Relaxed surfaces of Dy2GaSi (P21/m)

Miller indices refer to the conventional cell with roughly a = 5.8 Å, b = 4.0 Å, c = 8.4 Å, beta = 107.7°. A slab's termination, or an adsorbate's site, needn't be the most stable one. Unless it was free, the lattice is the bulk crystal's, which may come from another functional.

A (010) slab with CO added as an adsorbate (1 C, 8 Dy, 4 Ga, 1 O and 4 Si atoms, net moment 1.4 μB), relaxed in r2SCAN with the first 8 atoms held:
18
Lattice="5.7553 0 0 -2.5599 7.9569 0 0 0 21.2454" pbc="T T F"
Dy 1.619 0.524 6.381
Si 4.364 1.7 6.401
Dy 3.246 4.456 6.392
Ga 0.301 5.657 6.377
Si -1.169 6.266 8.324
Ga 2.957 2.266 8.389
Dy 0.123 3.365 8.397
Dy 1.773 7.418 8.376
Ga 0.226 5.699 10.238
Dy 3.059 4.553 10.282
Si 4.511 1.648 10.405
Dy 1.495 0.585 10.489
Dy 0.124 3.643 12.331
Dy 1.735 7.104 12.307
Si -1.101 6.185 12.388
Ga 3.153 2.258 12.457
C 3.592 4.464 12.624
O 2.232 4.858 12.635

A (010) slab with CO added as an adsorbate (1 C, 8 Dy, 4 Ga, 1 O and 4 Si atoms, net moment 0.4 μB), relaxed in r2SCAN with the first 8 atoms held:
18
Lattice="5.7553 0 0 -2.5599 7.9569 0 0 0 21.2454" pbc="T T F"
Dy 1.619 0.524 6.381
Si 4.364 1.7 6.401
Dy 3.246 4.456 6.392
Ga 0.301 5.657 6.377
Si -1.169 6.266 8.324
Ga 2.957 2.266 8.389
Dy 0.123 3.365 8.397
Dy 1.773 7.418 8.376
Dy 3.076 4.533 10.332
Ga 0.193 5.696 10.308
Dy 1.453 0.574 10.441
Si 4.4 1.688 10.476
Si -1.247 6.258 12.319
Ga 3.011 2.305 12.516
Dy 0.109 3.675 12.49
C 2.538 4.626 12.531
Dy 1.625 7.041 12.508
O 1.828 4.949 13.582

A (010) slab with CO added as an adsorbate (1 C, 8 Dy, 4 Ga, 1 O and 4 Si atoms), relaxed in r2SCAN with the first 8 atoms held:
18
Lattice="5.7553 0 0 -2.5599 7.9569 0 0 0 21.2454" pbc="T T F"
Dy 1.619 0.524 6.381
Si 4.364 1.7 6.401
Dy 3.246 4.456 6.392
Ga 0.301 5.657 6.377
Si -1.169 6.266 8.324
Ga 2.957 2.266 8.389
Dy 0.123 3.365 8.397
Dy 1.773 7.418 8.376
Dy 1.456 0.52 10.242
Si 4.353 1.647 10.338
Dy 3.103 4.593 10.455
Ga 0.278 5.695 10.503
Ga 2.886 2.194 12.374
Si -1.114 6.449 12.432
Dy 0.032 2.891 12.507
Dy 1.84 7.591 12.491
C 1.139 0.529 12.558
O 0.306 0.914 13.567

A (010) slab (8 Dy, 4 Ga and 4 Si atoms, net moment 1 μB), relaxed in r2SCAN with the first 8 atoms held:
16
Lattice="5.7553 0 0 -2.5599 7.9569 0 0 0 21.2454" pbc="T T F"
Dy 1.619 0.524 6.381
Si 4.364 1.7 6.401
Dy 3.246 4.456 6.392
Ga 0.301 5.657 6.377
Si -1.169 6.266 8.324
Ga 2.957 2.266 8.389
Dy 0.123 3.365 8.397
Dy 1.773 7.418 8.376
Dy 1.423 0.539 10.371
Si 4.366 1.691 10.424
Dy 3.074 4.59 10.35
Ga 0.24 5.691 10.357
Si -1.165 6.258 12.345
Ga 2.895 2.3 12.371
Dy -0.048 3.5 12.351
Dy 1.581 7.431 12.363
